Relaxed crystal structures

CaSi2Sb (P4/nmm), relaxed in r2SCAN:
{"group": "P4/nmm", "origin": 2, "cell": {"a": 4.4, "c": 9.992}, "sites": [["Ca", "2c", 0.25, 0.25, 0.29], ["Si", "2a", 0.75, 0.25, 0], ["Si", "2c", 0.25, 0.25, 0.8891], ["Sb", "2c", 0.25, 0.25, 0.635]]}

CaSi2Sb (P21), relaxed in r2SCAN:
{"group": "P2_1", "cell": {"a": 6.489, "b": 7.666, "c": 8.464, "beta": 101.94}, "sites": [["Si", "2a", 0.168, 0.125, 0.0325], ["Si", "2a", 0.1959, 0.6406, 0.0714], ["Si", "2a", 0.7017, 0.3785, 0.0771], ["Si", "2a", 0.6636, 0.8957, 0.0375], ["Sb", "2a", 0.2323, 0.0202, 0.3399], ["Sb", "2a", 0.6786, 0.9943, 0.3431], ["Ca", "2a", 0.4576, 0.377, 0.3337], ["Ca", "2a", 0.9643, 0.6537, 0.3515]]}

CaSi2Sb (P21), relaxed in r2SCAN:
{"group": "P2_1", "cell": {"a": 6.548, "b": 7.858, "c": 40.55, "beta": 89.32}, "sites": [["Si", "2a", 0.1681, 0.1277, 0.0095], ["Si", "2a", 0.1687, 0.627, 0.0096], ["Si", "2a", 0.6685, 0.3785, 0.01], ["Si", "2a", 0.6669, 0.878, 0.0097], ["Si", "2a", 0.1635, 0.125, 0.0676], ["Si", "2a", 0.1636, 0.624, 0.0678], ["Si", "2a", 0.6631, 0.3812, 0.0683], ["Si", "2a", 0.6621, 0.8811, 0.0677], ["Si", "2a", 0.4989, 0.1316, 0.0872], ["Si", "2a", 0.4987, 0.6334, 0.0876], ["Si", "2a", 0.9995, 0.3726, 0.0875], ["Si", "2a", 0.9992, 0.8737, 0.0863], ["Si", "2a", 0.4891, 0.1419, 0.1453], ["Si", "2a", 0.5003, 0.6299, 0.1458], ["Si", "2a", 1.002, 0.3765, 0.1458], ["Si", "2a", 0.9895, 0.8631, 0.1441], ["Si", "2a", 0.8282, 0.1159, 0.1623], ["Si", "2a", 0.3242, 0.89, 0.1632], ["Si", "2a", 0.8342, 0.6185, 0.1685], ["Si", "2a", 0.3352, 0.3885, 0.1689], ["Sb", "2a", 0.8017, 0.0144, 0.2238], ["Sb", "2a", 0.2437, 0.9831, 0.2247], ["Ca", "2a", 0.0236, 0.3726, 0.2233], ["Ca", "2a", 0.5212, 0.645, 0.2229], ["Sb", "2a", 0.2745, 0.4934, 0.286], ["Sb", "2a", 0.7538, 0.5017, 0.2857], ["Ca", "2a", 0.0194, 0.8297, 0.2886], ["Ca", "2a", 0.5189, 0.1518, 0.2837], ["Sb", "2a", 0.2718, -0.0017, 0.3462], ["Sb", "2a", 0.7526, -0.0023, 0.3461], ["Ca", "2a", 0.0104, 0.3369, 0.3445], ["Ca", "2a", 0.5103, 0.6474, 0.3485], ["Sb", "2a", 0.7842, 0.4976, 0.4083], ["Sb", "2a", 0.2286, 0.4975, 0.4083], ["Ca", "2a", 0.0071, 0.8579, 0.4076], ["Ca", "2a", 0.507, 0.161, 0.4077], ["Sb", "2a", 0.2613, -0.0023, 0.4689], ["Sb", "2a", 0.7434, -0.0024, 0.4689], ["Ca", "2a", 0.0019, 0.3368, 0.4721], ["Ca", "2a", 0.5021, 0.6473, 0.4683]]}

CaSb (P-62m), no spin, relaxed in r2SCAN:
{"group": "P-62m", "cell": {"a": 8.393, "c": 6.422}, "sites": [["Ca", "3f", 0.3229, 0, 0], ["Ca", "3g", 0.6534, 0, 0.5], ["Sb", "2e", 0, 0, 0.275], ["Sb", "4h", "1/3", "2/3", 0.2339]]}

CaSi2Sb (P21/m), relaxed in r2SCAN:
{"group": "P2_1/m", "cell": {"a": 7.859, "b": 6.376, "c": 41.674, "beta": 87.21}, "sites": [["Si", "4f", 0.8717, 0.937, 0.0129], ["Si", "4f", 0.3717, 0.937, 0.0129], ["Si", "4f", 0.8579, 0.0631, 0.0662], ["Si", "4f", 0.3586, 0.063, 0.0662], ["Si", "4f", 0.1016, 0.937, 0.0919], ["Si", "4f", 0.6015, 0.937, 0.0921], ["Si", "4f", 0.0921, 0.0621, 0.1452], ["Si", "4f", 0.5776, 0.0628, 0.1454], ["Si", "4f", 0.8289, 0.9374, 0.1689], ["Si", "4f", 0.3271, 0.9391, 0.1737], ["Sb", "4f", 0.827, 0.0244, 0.2297], ["Ca", "2e", 0.1976, 0.25, 0.2262], ["Ca", "2e", 0.4752, 0.75, 0.232], ["Sb", "4f", 0.3009, 1.0029, 0.2903], ["Ca", "2e", 0.6389, 0.25, 0.2916], ["Ca", "2e", 0.9634, 0.75, 0.2889], ["Sb", "4f", 0.789, 0.9974, 0.3489], ["Ca", "2e", 0.1328, 0.25, 0.3504], ["Ca", "2e", 0.4412, 0.75, 0.3502], ["Sb", "4f", 0.2752, 0.0025, 0.4101], ["Ca", "2e", 0.6223, 0.25, 0.4099], ["Ca", "2e", 0.9326, 0.75, 0.4084], ["Sb", "4f", 0.7574, 0.9827, 0.4696], ["Ca", "2e", 0.0963, 0.25, 0.4692], ["Ca", "2e", 0.4031, 0.75, 0.4708]]}

CaSi2Sb (C2/m), relaxed in r2SCAN:
{"group": "C2/m", "cell": {"a": 13.338, "b": 3.909, "c": 8.26, "beta": 105.94}, "sites": [["Si", "4i", 0.0759, 0, 0.1135], ["Si", "4i", 0.2429, 0, 0.0784], ["Sb", "4i", 0.5663, 0, 0.3141], ["Ca", "4i", 0.8523, 0, 0.3366]]}

CaSi2Sb (P2/c), relaxed in r2SCAN:
{"group": "P2/c", "cell": {"a": 31.657, "b": 7.971, "c": 8.046, "beta": 86.36}, "sites": [["Si", "4g", 0.0206, 0.0014, 0.1198], ["Si", "4g", 0.0206, 0.4984, 0.1199], ["Si", "4g", 0.0634, 0.2499, 0.1085], ["Si", "4g", 0.0614, 0.7499, 0.1104], ["Si", "4g", 0.1035, 0.2506, 0.3542], ["Si", "4g", 0.1038, 0.7505, 0.3441], ["Si", "4g", 0.1455, 0.0008, 0.3403], ["Si", "4g", 0.1456, 0.5004, 0.3372], ["Si", "4g", 0.1863, 0.0125, 0.0801], ["Si", "4g", 0.1864, 0.4876, 0.077], ["Sb", "4g", 0.2445, 0.2499, 0.0638], ["Sb", "4g", 0.2305, 0.7502, 0.0674], ["Ca", "4g", 0.2996, 0.5807, 0.2336], ["Ca", "4g", 0.2996, 0.9197, 0.8667], ["Ca", "4g", 0.3776, 0.2501, 0.0307], ["Sb", "4g", 0.3682, 0.3884, 0.3949], ["Sb", "4g", 0.3682, 0.1116, 0.6711], ["Ca", "4g", 0.444, 0.5859, 0.1775], ["Ca", "4g", 0.444, 0.9142, 0.8506], ["Sb", "4g", 0.475, 0.25, 0.0063]]}

CaSi2Sb (P21), relaxed in r2SCAN:
{"group": "P2_1", "cell": {"a": 6.544, "b": 7.716, "c": 8.162, "beta": 93.68}, "sites": [["Si", "2a", 0.1869, 0.1055, 0.0516], ["Si", "2a", 0.1496, 0.62, 0.0584], ["Si", "2a", 0.6662, 0.3577, 0.0613], ["Si", "2a", 0.6764, 0.876, 0.0389], ["Sb", "2a", 0.2714, 0.0038, 0.3688], ["Sb", "2a", 0.7017, 0.996, 0.3618], ["Ca", "2a", 0.4932, 0.6335, 0.2956], ["Ca", "2a", 0.9936, 0.3455, 0.3346]]}

CaSi2Sb (P-1), no spin, relaxed in r2SCAN:
{"group": "P-1", "cell": {"a": 6.54, "b": 7.867, "c": 40.579, "alpha": 90.12, "beta": 89.32, "gamma": 89.98}, "sites": [["Si", "2i", 0.9178, 0.8752, 0.0096], ["Si", "2i", 0.9189, 0.3742, 0.0097], ["Si", "2i", 0.4184, 0.1256, 0.0099], ["Si", "2i", 0.4175, 0.6255, 0.0095], ["Si", "2i", 0.9136, 0.873, 0.0676], ["Si", "2i", 0.9139, 0.3719, 0.0679], ["Si", "2i", 0.4134, 0.1291, 0.0681], ["Si", "2i", 0.4127, 0.6292, 0.0675], ["Si", "2i", 0.2493, 0.8799, 0.0871], ["Si", "2i", 0.2494, 0.3817, 0.0874], ["Si", "2i", 0.7497, 0.1208, 0.0874], ["Si", "2i", 0.7495, 0.6219, 0.0863], ["Si", "2i", 0.2396, 0.8911, 0.1452], ["Si", "2i", 0.2515, 0.3787, 0.1456], ["Si", "2i", 0.7527, 0.1252, 0.1457], ["Si", "2i", 0.74, 0.612, 0.144], ["Si", "2i", 0.5789, 0.865, 0.1622], ["Si", "2i", 0.075, 0.6393, 0.163], ["Si", "2i", 0.5857, 0.3673, 0.1684], ["Si", "2i", 0.0857, 0.1381, 0.1688], ["Sb", "2i", 0.5524, 0.7649, 0.2237], ["Sb", "2i", 0.994, 0.7316, 0.2246], ["Ca", "2i", 0.7744, 0.1219, 0.2234], ["Ca", "2i", 0.2714, 0.3966, 0.2219], ["Sb", "2i", 0.0386, 0.2413, 0.2862], ["Sb", "2i", 0.4885, 0.2522, 0.2857], ["Ca", "2i", 0.7694, 0.5755, 0.2883], ["Ca", "2i", 0.2696, 0.8945, 0.2838], ["Sb", "2i", 0.5073, 0.7506, 0.3459], ["Sb", "2i", 1.0177, 0.7508, 0.346], ["Ca", "2i", 0.7607, 0.0931, 0.346], ["Ca", "2i", 0.2604, 0.4046, 0.3492], ["Sb", "2i", 0.002, 0.2453, 0.4084], ["Sb", "2i", 0.5111, 0.2456, 0.4083], ["Ca", "2i", 0.7574, 0.5912, 0.4054], ["Ca", "2i", 0.2571, 0.9028, 0.4086], ["Sb", "2i", 0.5289, 0.749, 0.469], ["Sb", "2i", 0.9759, 0.7492, 0.469], ["Ca", "2i", 0.752, 0.1074, 0.4708], ["Ca", "2i", 0.2523, 0.4135, 0.4674]]}

CaSi2Sb (P-1), relaxed in r2SCAN:
{"group": "P-1", "cell": {"a": 6.54, "b": 7.838, "c": 24.431, "alpha": 85.28, "beta": 88.4, "gamma": 89.93}, "sites": [["Ca", "2i", 0.2253, 0.3296, 0.2573], ["Ca", "2i", 0.2369, 0.868, 0.1591], ["Ca", "2i", 0.2439, 0.3791, 0.0481], ["Ca", "2i", 0.2567, 0.928, 0.9461], ["Ca", "2i", 0.2608, 0.4529, 0.8524], ["Ca", "2i", 0.2736, 0.9433, 0.7428], ["Si", "2i", 0.014, 0.5502, 0.3572], ["Si", "2i", 0.0253, 0.0514, 0.3473], ["Si", "2i", 0.1696, 0.2636, 0.4829], ["Si", "2i", 0.1696, 0.7629, 0.484], ["Si", "2i", 0.1737, 0.7957, 0.3871], ["Si", "2i", 0.1854, 0.2825, 0.3859], ["Si", "2i", 0.3127, 0.9742, 0.6134], ["Si", "2i", 0.3251, 0.4882, 0.6112], ["Si", "2i", 0.3294, 0.0054, 0.516], ["Si", "2i", 0.3291, 0.5044, 0.5151], ["Si", "2i", 0.475, 0.7225, 0.6516], ["Si", "2i", 0.4828, 0.2268, 0.641], ["Sb", "2i", 0.0117, 0.7932, 0.8481], ["Sb", "2i", 0.0224, 0.7379, 0.0522], ["Sb", "2i", 0.0523, 0.3323, 0.7453], ["Sb", "2i", 0.4696, 0.7373, 0.0524], ["Sb", "2i", 0.477, 0.2158, 0.1524], ["Sb", "2i", 0.495, 0.3019, 0.7435]]}
